Relaxed structures from a DFT study of HCO adsorbed on Ru(0001) precovered with 1.3 (EtCp) per nm²

They can include metastable forms and reference structures, such as a clean host or a free molecule. Learned potentials proposed many of the starting structures, and made any amorphous part.

A slab (C15H19ORu100), relaxed in rev-vdW-DF2 with the first 50 atoms held:
135
Lattice="13.5531 0 0 -6.7765 11.7373 0 0 0 25" pbc="T T F"
Ru 0 1.565 6
Ru 2.711 1.565 6
Ru 5.421 1.565 6
Ru 8.132 1.565 6
Ru 10.842 1.565 6
Ru -1.355 3.912 6
Ru 1.355 3.912 6
Ru 4.066 3.912 6
Ru 6.777 3.912 6
Ru 9.487 3.912 6
Ru -2.711 6.26 6
Ru 0 6.26 6
Ru 2.711 6.26 6
Ru 5.421 6.26 6
Ru 8.132 6.26 6
Ru -4.066 8.607 6
Ru -1.355 8.607 6
Ru 1.355 8.607 6
Ru 4.066 8.607 6
Ru 6.776 8.607 6
Ru -5.421 10.955 6
Ru -2.711 10.955 6
Ru 0 10.955 6
Ru 2.711 10.955 6
Ru 5.421 10.955 6
Ru 1.355 0.782 8.138
Ru 4.066 0.782 8.138
Ru 6.777 0.782 8.138
Ru 9.487 0.782 8.138
Ru 12.198 0.782 8.138
Ru 0 3.13 8.138
Ru 2.711 3.13 8.138
Ru 5.421 3.13 8.138
Ru 8.132 3.13 8.138
Ru 10.843 3.13 8.138
Ru -1.355 5.477 8.138
Ru 1.355 5.477 8.138
Ru 4.066 5.477 8.138
Ru 6.777 5.477 8.138
Ru 9.487 5.477 8.138
Ru -2.711 7.825 8.138
Ru 0 7.825 8.138
Ru 2.711 7.825 8.138
Ru 5.421 7.825 8.138
Ru 8.132 7.825 8.138
Ru -4.066 10.172 8.138
Ru -1.355 10.172 8.138
Ru 1.355 10.172 8.138
Ru 4.066 10.172 8.138
Ru 6.777 10.172 8.138
Ru 0.001 1.575 10.278
Ru 2.714 1.562 10.258
Ru 5.418 1.571 10.271
Ru 8.131 1.561 10.267
Ru 10.839 1.571 10.267
Ru -1.361 3.901 10.272
Ru 1.357 3.907 10.259
Ru 4.073 3.91 10.263
Ru 6.774 3.909 10.281
Ru 9.488 3.907 10.285
Ru -2.714 6.255 10.274
Ru 0.005 6.265 10.265
Ru 2.706 6.257 10.274
Ru 5.421 6.258 10.278
Ru 8.134 6.251 10.268
Ru -4.068 8.611 10.258
Ru -1.359 8.614 10.268
Ru 1.348 8.609 10.279
Ru 4.061 8.613 10.274
Ru 6.784 8.611 10.268
Ru 2.709 10.949 10.271
Ru -5.419 10.957 10.276
Ru -2.717 10.96 10.277
Ru 0.001 10.951 10.287
Ru 5.419 10.961 10.283
Ru 1.369 0.768 12.311
Ru 4.089 0.795 12.328
Ru 6.78 0.785 12.34
Ru 9.487 0.778 12.335
Ru 12.178 0.773 12.328
Ru 5.445 3.115 12.337
Ru 8.129 3.129 12.337
Ru 10.809 3.106 12.338
Ru 6.768 5.448 12.336
Ru 9.48 5.429 12.333
Ru -1.375 5.474 12.336
Ru 1.359 5.462 12.342
Ru 4.122 5.473 12.342
Ru 5.41 7.827 12.341
Ru 8.112 7.832 12.349
Ru -1.355 10.218 12.32
Ru 4.092 10.2 12.337
Ru 6.737 10.201 12.322
Ru -0.001 3.107 12.388
Ru 2.718 3.121 12.416
Ru -2.696 7.837 12.359
Ru -0.012 7.832 12.375
Ru 2.73 7.838 12.414
Ru -4.064 10.176 12.447
Ru 1.356 10.213 12.413
H 4.097 7.058 13.466
C 1.353 8.609 13.79
H -1.616 5.603 14.278
C -3.962 7.363 14.424
C 1.978 2.792 14.533
C 0.51 2.955 14.549
C 2.566 4.1 14.496
C 1.487 5.099 14.481
C 8.359 8.136 14.475
C -2.827 8.259 14.495
C 0.229 4.367 14.56
C -4.808 9.558 14.583
C -3.376 9.628 14.565
H 9.629 6.305 14.709
H 6.829 10.524 14.833
H 3.568 4.326 14.866
H 2.477 1.921 14.957
H -0.154 2.214 14.995
H 11.188 3.276 15.024
H 1.6 6.073 14.966
H 7.465 7.75 14.972
H -1.878 7.999 14.97
O 1.239 8.552 14.99
H -2.811 10.46 14.991
C -1.034 5.006 15.063
H -5.327 11.574 15.106
C -5.705 10.552 15.277
C -2.023 4.058 15.726
H -0.74 5.82 15.751
H 10.639 4.6 16.074
H -1.564 3.562 16.595
C -5.807 10.272 16.784
H 7.325 9.275 16.975
H -4.815 10.321 17.257
H 7.095 11.014 17.27

A slab (C15H19ORu100), relaxed in rev-vdW-DF2 with the first 50 atoms held:
135
Lattice="13.5531 0 0 -6.7765 11.7373 0 0 0 25" pbc="T T F"
Ru 0 1.565 6
Ru 2.711 1.565 6
Ru 5.421 1.565 6
Ru 8.132 1.565 6
Ru 10.842 1.565 6
Ru -1.355 3.912 6
Ru 1.355 3.912 6
Ru 4.066 3.912 6
Ru 6.777 3.912 6
Ru 9.487 3.912 6
Ru -2.711 6.26 6
Ru 0 6.26 6
Ru 2.711 6.26 6
Ru 5.421 6.26 6
Ru 8.132 6.26 6
Ru -4.066 8.607 6
Ru -1.355 8.607 6
Ru 1.355 8.607 6
Ru 4.066 8.607 6
Ru 6.776 8.607 6
Ru -5.421 10.955 6
Ru -2.711 10.955 6
Ru 0 10.955 6
Ru 2.711 10.955 6
Ru 5.421 10.955 6
Ru 1.355 0.782 8.138
Ru 4.066 0.782 8.138
Ru 6.777 0.782 8.138
Ru 9.487 0.782 8.138
Ru 12.198 0.782 8.138
Ru 0 3.13 8.138
Ru 2.711 3.13 8.138
Ru 5.421 3.13 8.138
Ru 8.132 3.13 8.138
Ru 10.843 3.13 8.138
Ru -1.355 5.477 8.138
Ru 1.355 5.477 8.138
Ru 4.066 5.477 8.138
Ru 6.777 5.477 8.138
Ru 9.487 5.477 8.138
Ru -2.711 7.825 8.138
Ru 0 7.825 8.138
Ru 2.711 7.825 8.138
Ru 5.421 7.825 8.138
Ru 8.132 7.825 8.138
Ru -4.066 10.172 8.138
Ru -1.355 10.172 8.138
Ru 1.355 10.172 8.138
Ru 4.066 10.172 8.138
Ru 6.777 10.172 8.138
Ru 2.704 6.274 10.242
Ru -5.428 10.951 10.237
Ru 0.005 1.568 10.265
Ru 2.717 1.565 10.277
Ru 5.424 1.56 10.302
Ru 8.131 1.555 10.269
Ru 10.838 1.562 10.26
Ru -1.351 3.917 10.272
Ru 1.362 3.92 10.285
Ru 4.068 3.926 10.277
Ru 6.769 3.916 10.283
Ru 9.488 3.914 10.275
Ru -2.705 6.26 10.273
Ru -0.001 6.264 10.281
Ru 5.414 6.261 10.256
Ru 8.133 6.26 10.287
Ru -4.062 8.608 10.269
Ru -1.353 8.608 10.275
Ru 1.36 8.61 10.278
Ru 4.06 8.599 10.28
Ru 6.774 8.608 10.276
Ru -2.711 10.945 10.26
Ru 0.004 10.956 10.278
Ru 2.711 10.963 10.276
Ru 5.42 10.958 10.276
Ru 6.798 0.752 12.335
Ru 8.112 3.15 12.333
Ru 0.035 3.164 12.329
Ru 2.678 3.151 12.321
Ru 10.836 3.161 12.338
Ru -1.331 5.51 12.339
Ru 1.34 5.479 12.334
Ru 6.809 5.515 12.326
Ru 9.482 5.509 12.328
Ru -2.695 7.793 12.33
Ru 0.006 7.83 12.342
Ru 2.721 7.82 12.339
Ru 5.433 7.839 12.341
Ru 8.126 7.803 12.33
Ru 1.352 10.146 12.338
Ru 4.074 10.124 12.323
Ru 6.751 10.135 12.333
Ru -1.315 10.155 12.329
Ru 1.375 0.782 12.361
Ru 4.084 0.758 12.411
Ru 9.495 0.765 12.419
Ru 12.181 0.774 12.366
Ru 5.437 3.14 12.365
Ru -4.061 10.148 12.367
Ru 4.076 5.466 12.462
C 4.487 4.754 14.25
C 11.989 2.141 14.412
H 7.803 3.161 14.406
O 5.136 3.667 14.436
C -5.091 11.083 14.411
C 11.658 0.734 14.492
C 1.882 0.787 14.47
C 3.343 1.009 14.515
C 10.764 2.925 14.473
C -3.807 10.393 14.491
C -2.787 11.465 14.498
H 7.128 0.666 14.632
C 10.18 0.65 14.577
C 9.65 1.98 14.586
H -0.595 2.562 14.701
H -6.018 10.592 14.731
H 3.798 1.91 14.928
H 10.729 3.91 14.944
H -1.781 11.295 14.888
H 12.297 0.004 14.99
H 1.192 1.439 15.009
H -2.717 8.611 15.008
H 2.891 11.53 15.015
C 8.316 2.434 15.111
H -4.473 8.451 15.111
H 4.164 5.276 15.18
C -3.637 9.141 15.323
C 7.331 1.344 15.493
H 6.377 1.782 15.813
H 8.512 3.089 15.982
H 7.728 0.71 16.301
C -3.574 9.446 16.827
H -2.722 10.101 17.065
H -4.492 9.952 17.165
H -3.462 8.519 17.407

A slab (C15H19ORu100), relaxed in rev-vdW-DF2 with the first 50 atoms held:
135
Lattice="13.5531 0 0 -6.7765 11.7373 0 0 0 25" pbc="T T F"
Ru 0 1.565 6
Ru 2.711 1.565 6
Ru 5.421 1.565 6
Ru 8.132 1.565 6
Ru 10.842 1.565 6
Ru -1.355 3.912 6
Ru 1.355 3.912 6
Ru 4.066 3.912 6
Ru 6.777 3.912 6
Ru 9.487 3.912 6
Ru -2.711 6.26 6
Ru 0 6.26 6
Ru 2.711 6.26 6
Ru 5.421 6.26 6
Ru 8.132 6.26 6
Ru -4.066 8.607 6
Ru -1.355 8.607 6
Ru 1.355 8.607 6
Ru 4.066 8.607 6
Ru 6.776 8.607 6
Ru -5.421 10.955 6
Ru -2.711 10.955 6
Ru 0 10.955 6
Ru 2.711 10.955 6
Ru 5.421 10.955 6
Ru 1.355 0.782 8.138
Ru 4.066 0.782 8.138
Ru 6.777 0.782 8.138
Ru 9.487 0.782 8.138
Ru 12.198 0.782 8.138
Ru 0 3.13 8.138
Ru 2.711 3.13 8.138
Ru 5.421 3.13 8.138
Ru 8.132 3.13 8.138
Ru 10.843 3.13 8.138
Ru -1.355 5.477 8.138
Ru 1.355 5.477 8.138
Ru 4.066 5.477 8.138
Ru 6.777 5.477 8.138
Ru 9.487 5.477 8.138
Ru -2.711 7.825 8.138
Ru 0 7.825 8.138
Ru 2.711 7.825 8.138
Ru 5.421 7.825 8.138
Ru 8.132 7.825 8.138
Ru -4.066 10.172 8.138
Ru -1.355 10.172 8.138
Ru 1.355 10.172 8.138
Ru 4.066 10.172 8.138
Ru 6.777 10.172 8.138
Ru 8.138 1.559 10.24
Ru 0 1.567 10.272
Ru 2.712 1.564 10.266
Ru 5.421 1.564 10.253
Ru 10.843 1.573 10.266
Ru -1.364 3.909 10.271
Ru 1.351 3.907 10.258
Ru 4.067 3.908 10.277
Ru 6.78 3.91 10.268
Ru 9.488 3.914 10.271
Ru -2.717 6.268 10.283
Ru 0.002 6.27 10.271
Ru 2.704 6.261 10.28
Ru 5.421 6.26 10.284
Ru 8.13 6.263 10.277
Ru -4.07 8.608 10.277
Ru -1.355 8.614 10.276
Ru 1.349 8.614 10.28
Ru 4.064 8.615 10.268
Ru 6.784 8.616 10.264
Ru 2.712 10.946 10.27
Ru -5.426 10.95 10.284
Ru -2.717 10.96 10.278
Ru -0.001 10.951 10.267
Ru 5.426 10.957 10.276
Ru 1.37 0.74 12.324
Ru 4.049 0.767 12.323
Ru 9.521 0.756 12.331
Ru 12.175 0.767 12.329
Ru 10.828 3.111 12.325
Ru 1.351 5.466 12.341
Ru 4.092 5.5 12.327
Ru 6.783 5.502 12.327
Ru 9.482 5.5 12.322
Ru -2.722 7.845 12.339
Ru 8.131 7.824 12.339
Ru -4.06 10.171 12.344
Ru -1.398 10.169 12.329
Ru 4.095 10.201 12.336
Ru 6.769 10.178 12.34
Ru 6.78 0.768 12.364
Ru -0.025 3.103 12.367
Ru 2.68 3.141 12.404
Ru 5.42 3.132 12.413
Ru 8.143 3.134 12.377
Ru -1.399 5.502 12.353
Ru -0.032 7.837 12.387
Ru 2.736 7.827 12.409
Ru 5.438 7.831 12.351
Ru 1.363 10.187 12.399
H 4.103 7.051 13.47
C 1.366 8.617 13.787
H -1.611 5.792 14.25
C 7.849 1.833 14.441
C 6.576 1.112 14.492
C 5.535 2.166 14.479
C 1.816 2.751 14.519
C 0.364 2.995 14.531
C 7.624 3.262 14.489
C 6.16 3.462 14.507
C 2.481 4.021 14.5
C 0.162 4.422 14.549
C 1.457 5.082 14.486
H 8.786 1.365 14.765
H 2.246 1.828 14.911
H 4.539 1.973 14.885
H 11.078 3.442 14.92
H 3.479 4.194 14.903
H 5.707 4.354 14.943
H -0.338 2.285 14.968
H 8.311 3.949 14.985
C -1.08 5.116 15.02
H 1.62 6.047 14.973
O 1.3 8.533 14.99
H -1.257 11.053 15.036
H 0.496 10.946 15.199
C -0.36 11.618 15.358
C -2.144 4.219 15.636
H -0.77 5.909 15.727
H 10.526 4.812 15.917
H -1.761 3.714 16.536
C 6.301 0.228 16.849
H 5.421 0.858 17.05
H 7.193 0.773 17.196
H -0.569 11.05 17.449

A slab (C15H19ORu100), relaxed in rev-vdW-DF2 with the first 50 atoms held:
135
Lattice="13.5531 0 0 -6.7765 11.7373 0 0 0 25" pbc="T T F"
Ru 0 1.565 6
Ru 2.711 1.565 6
Ru 5.421 1.565 6
Ru 8.132 1.565 6
Ru 10.842 1.565 6
Ru -1.355 3.912 6
Ru 1.355 3.912 6
Ru 4.066 3.912 6
Ru 6.777 3.912 6
Ru 9.487 3.912 6
Ru -2.711 6.26 6
Ru 0 6.26 6
Ru 2.711 6.26 6
Ru 5.421 6.26 6
Ru 8.132 6.26 6
Ru -4.066 8.607 6
Ru -1.355 8.607 6
Ru 1.355 8.607 6
Ru 4.066 8.607 6
Ru 6.776 8.607 6
Ru -5.421 10.955 6
Ru -2.711 10.955 6
Ru 0 10.955 6
Ru 2.711 10.955 6
Ru 5.421 10.955 6
Ru 1.355 0.782 8.138
Ru 4.066 0.782 8.138
Ru 6.777 0.782 8.138
Ru 9.487 0.782 8.138
Ru 12.198 0.782 8.138
Ru 0 3.13 8.138
Ru 2.711 3.13 8.138
Ru 5.421 3.13 8.138
Ru 8.132 3.13 8.138
Ru 10.843 3.13 8.138
Ru -1.355 5.477 8.138
Ru 1.355 5.477 8.138
Ru 4.066 5.477 8.138
Ru 6.777 5.477 8.138
Ru 9.487 5.477 8.138
Ru -2.711 7.825 8.138
Ru 0 7.825 8.138
Ru 2.711 7.825 8.138
Ru 5.421 7.825 8.138
Ru 8.132 7.825 8.138
Ru -4.066 10.172 8.138
Ru -1.355 10.172 8.138
Ru 1.355 10.172 8.138
Ru 4.066 10.172 8.138
Ru 6.777 10.172 8.138
Ru 5.433 1.57 10.244
Ru -2.717 6.256 10.235
Ru -0.004 1.563 10.281
Ru 2.723 1.566 10.274
Ru 8.133 1.567 10.275
Ru 10.837 1.565 10.28
Ru -1.353 3.915 10.274
Ru 1.357 3.912 10.278
Ru 4.069 3.904 10.282
Ru 6.775 3.913 10.284
Ru 9.485 3.912 10.273
Ru -0.001 6.255 10.262
Ru 2.711 6.268 10.271
Ru 5.422 6.272 10.277
Ru 8.127 6.261 10.276
Ru -4.059 8.61 10.276
Ru -1.35 8.604 10.273
Ru 1.357 8.605 10.279
Ru 4.064 8.601 10.276
Ru 6.768 8.604 10.258
Ru -5.416 10.969 10.275
Ru -2.699 10.964 10.272
Ru -0.003 10.959 10.274
Ru 2.707 10.959 10.286
Ru 5.413 10.957 10.27
Ru 6.768 0.777 12.337
Ru 9.472 0.794 12.342
Ru 12.172 0.814 12.328
Ru -0.007 3.12 12.324
Ru 5.429 3.142 12.338
Ru 8.144 3.133 12.341
Ru 10.831 3.102 12.33
Ru 2.724 3.17 12.333
Ru 6.779 5.43 12.326
Ru 9.463 5.443 12.332
Ru 1.394 5.467 12.328
Ru 4.057 5.468 12.335
Ru 2.716 7.813 12.331
Ru -4.033 10.168 12.313
Ru -1.346 10.2 12.332
Ru 1.353 10.195 12.328
Ru 4.019 10.194 12.342
Ru 6.758 10.196 12.327
Ru 1.355 0.806 12.37
Ru -1.347 5.457 12.371
Ru -2.688 7.821 12.361
Ru 0.025 7.83 12.433
Ru 5.428 7.812 12.427
Ru 8.117 7.817 12.359
Ru 4.059 0.786 12.467
C 3.217 0.864 14.254
O 1.954 0.833 14.433
C -2.359 6.389 14.41
C 7.947 9.217 14.385
C -1.062 5.725 14.492
C -0.063 6.82 14.508
C -2.196 7.835 14.472
C 7.627 7.807 14.487
C -0.739 8.086 14.529
C 6.719 9.993 14.467
H 3.764 10.201 14.471
C 6.152 7.715 14.591
C 5.616 9.041 14.611
H -3.277 5.879 14.729
H 3.106 7.718 14.72
H -4.635 9.646 14.662
H 0.941 6.669 14.91
H 6.695 10.986 14.921
H 0.058 3.961 15.011
H 5.65 6.854 15.031
H 8.277 7.085 14.984
H -2.901 8.465 15.019
H -0.318 8.995 14.962
H -1.695 3.774 15.116
H 3.826 0.936 15.185
C 4.295 9.487 15.171
C -0.87 4.476 15.326
C 3.328 8.389 15.578
H 2.378 8.816 15.928
H 4.513 10.143 16.036
H 3.747 7.76 16.379
C -0.81 4.783 16.829
H 0.031 5.452 17.067
H -1.736 5.272 17.169
H -0.68 3.858 17.409
